Relaxed crystal structures

UPd2Pb (Fm-3m), relaxed in r2SCAN:
{"group": "Fm-3m", "cell": {"a": 6.935}, "sites": [["U", "4a", 0, 0, 0], ["Pb", "4b", 0.5, 0.5, 0.5], ["Pd", "8c", 0.25, 0.25, 0.25]]}
